Relaxed surfaces of YbCoC2 (Amm2)

Miller indices refer to the conventional cell with roughly a = 3.7 Å, b = 4.5 Å, c = 5.8 Å. A slab's termination, or an adsorbate's site, needn't be the most stable one. Unless it was free, the lattice is the bulk crystal's, which may come from another functional.

A (111) slab with H added as an adsorbate (C12Co6HYb6, net moment 5 μB), relaxed in RPBE with the first 10 atoms held:
25
Lattice="-2.752 5.1491 0 -4.6997 -5.1491 0 0 0 21.5913" pbc="T T F"
C -4.632 1.007 6.741
C -0.906 1.007 6.741
C -4.705 -5.041 7.167
Yb -3.714 -2.616 7.229
C -3.731 0.108 7.167
Yb -2.74 2.533 7.229
Co -5.678 -0.338 7.615
Co -1.952 -0.338 7.615
C -5.56 -1.691 8.944
C -1.834 -1.691 8.944
C -4.721 -2.425 9.757
C -3.754 2.714 9.756
Yb -4.696 -5.109 9.85
Yb -3.759 0.05 9.85
Co -2.906 -2.792 10.212
Co -1.926 2.32 10.171
C -1.777 1 11.509
C -5.567 1.043 11.627
C -4.707 0.217 12.34
C -0.974 0.197 12.299
Yb -4.754 -2.475 12.386
Yb -3.71 2.705 12.391
Co -2.902 -0.107 12.58
Co -6.618 -0.188 12.704
H -6.559 -1.608 13.546
